Relaxed crystal structures

RaZnOS (Cmcm), relaxed in r2SCAN:
{"group": "Cmcm", "cell": {"a": 4.01, "b": 13.212, "c": 6.261}, "sites": [["Ra", "4c", 0, 0.3897, 0.25], ["Zn", "4c", 0, 0.0927, 0.25], ["O", "4a", 0, 0, 0], ["S", "4c", 0, 0.6858, 0.25]]}

RaZnOTe (Cmcm), relaxed in r2SCAN:
{"group": "Cmcm", "cell": {"a": 4.324, "b": 14.332, "c": 6.432}, "sites": [["Ra", "4c", 0, 0.4061, 0.25], ["Zn", "4c", 0, 0.0842, 0.25], ["O", "4a", 0, 0, 0], ["Te", "4c", 0, 0.69, 0.25]]}

RaZnOSe (Cmcm), relaxed in r2SCAN:
{"group": "Cmcm", "cell": {"a": 4.139, "b": 13.539, "c": 6.325}, "sites": [["Ra", "4c", 0, 0.395, 0.25], ["Zn", "4c", 0, 0.0893, 0.25], ["O", "4a", 0, 0, 0], ["Se", "4c", 0, 0.6881, 0.25]]}

Ba2ZnO2Te (P4/mmm), relaxed in r2SCAN:
{"group": "P4/mmm", "cell": {"a": 4.211, "c": 7.523}, "sites": [["Ba", "2h", 0.5, 0.5, 0.2348], ["Zn", "1a", 0, 0, 0], ["O", "2f", 0, 0.5, 0], ["Te", "1b", 0, 0, 0.5]]}

Ca2Cd2ZnO5 (R-3m), relaxed in r2SCAN:
{"group": "R-3m", "cell": {"a": 3.309, "c": 39.711}, "sites": [["Ca", "6c", 0, 0, 0.3966], ["Cd", "6c", 0, 0, 0.7989], ["Zn", "3a", 0, 0, 0], ["O", "6c", 0, 0, 0.6956], ["O", "6c", 0, 0, 0.0973], ["O", "3b", 0, 0, 0.5]]}

LiZnInO3 (Imm2), relaxed in r2SCAN:
{"group": "Imm2", "cell": {"a": 3.116, "b": 4.291, "c": 9.294}, "sites": [["Li", "2a", 0, 0, 0.667], ["In", "2a", 0, 0, 0.3421], ["Zn", "2a", 0, 0, 1.016], ["O", "2b", 0, 0.5, 1.0078], ["O", "2b", 0, 0.5, 0.3594], ["O", "2b", 0, 0.5, 0.678]]}

ZnO (Fm-3m), relaxed in PBE0:
{"group": "Fm-3m", "cell": {"a": 4.273}, "sites": [["Zn", "4a", 0, 0, 0], ["O", "4b", 0.5, 0.5, 0.5]]}

ZnO (P63mc), relaxed in PBE0:
{"group": "P6_3mc", "cell": {"a": 3.248, "c": 5.221}, "sites": [["Zn", "2b", "1/3", "2/3", 0], ["O", "2b", "1/3", "2/3", 0.3802]]}

Li2ZnIn2O5 (Cm), relaxed in r2SCAN:
{"group": "Cm", "cell": {"a": 9.752, "b": 4.325, "c": 7.147, "beta": 135.37}, "sites": [["Zn", "2a", 0, 0, 0], ["In", "2a", 0.812, 0, 0.1892], ["In", "2a", 0.4078, 0, 0.5957], ["Li", "2a", 0.6206, 0, 0.4161], ["Li", "2a", 0.2122, 0, 0.7808], ["O", "2a", 0.9045, 0, 0.5784], ["O", "2a", 0.7144, 0, 0.804], ["O", "2a", 0.5058, 0, -0.025], ["O", "2a", 0.2998, 0, 0.2022], ["O", "2a", 0.1042, 0, 0.3788]]}

Li2ZnIn2O5 (Cm), relaxed in r2SCAN:
{"group": "Cm", "cell": {"a": 10.255, "b": 3.139, "c": 7.62, "beta": 120.43}, "sites": [["Zn", "2a", 0, 0, 0], ["In", "2a", 0.5948, 0, 0.394], ["In", "2a", 0.1956, 0, 0.8125], ["Li", "2a", 0.792, 0, 0.2212], ["Li", "2a", 0.3942, 0, 0.5922], ["O", "2a", 0.792, 0, 0.7083], ["O", "2a", 0.405, 0, 0.091], ["O", "2a", 0.0016, 0, 0.5003], ["O", "2a", 0.5947, 0, 0.9022], ["O", "2a", 0.1926, 0, 0.3003]]}
